Relaxed surfaces of CaHf3S6 (I41/amd)

Miller indices refer to the conventional cell with roughly a = 7.5 Å, c = 31.3 Å. A slab's termination, or an adsorbate's site, needn't be the most stable one. Unless it was free, the lattice is the bulk crystal's, which may come from another functional.

A (001) slab (4 Ca, 12 Hf and 24 S atoms), relaxed in r2SCAN+rVV10:
40
Lattice="7.4333 0 0 0 7.4333 0 0 0 28.224" pbc="T T F"
S 1.665 1.858 7.471
S 5.769 1.858 7.471
S 1.717 5.575 7.625
S 5.716 5.575 7.625
Hf 0 0.011 7.829
Hf 0 3.706 7.829
Ca 1.878 1.858 10.209
Ca 5.555 1.858 10.209
S 3.717 3.787 10.203
Hf 1.969 5.575 10.223
Hf 5.464 5.575 10.223
S 3.717 7.363 10.203
S 0 3.847 10.285
S 0 7.303 10.285
Hf 3.717 3.776 12.837
S 1.934 5.575 12.759
S 5.499 5.575 12.759
Hf 3.717 7.374 12.837
S 1.926 1.858 12.884
S 5.508 1.858 12.884
S 3.717 0.067 15.34
S 3.717 3.649 15.34
Hf 1.799 1.858 15.387
Hf 5.634 1.858 15.387
S 0 0.076 15.465
S 0 3.64 15.465
S 1.728 5.575 17.939
S 5.705 5.575 17.939
Ca 3.717 0.02 18.015
Hf 0 0.111 18.001
S 1.788 1.858 18.021
S 5.645 1.858 18.021
Hf 0 3.606 18.001
Ca 3.717 3.697 18.015
Hf 1.869 5.575 20.395
Hf 5.564 5.575 20.395
S 0 3.858 20.599
S 0 7.292 20.599
S 3.717 3.91 20.753
S 3.717 7.24 20.753
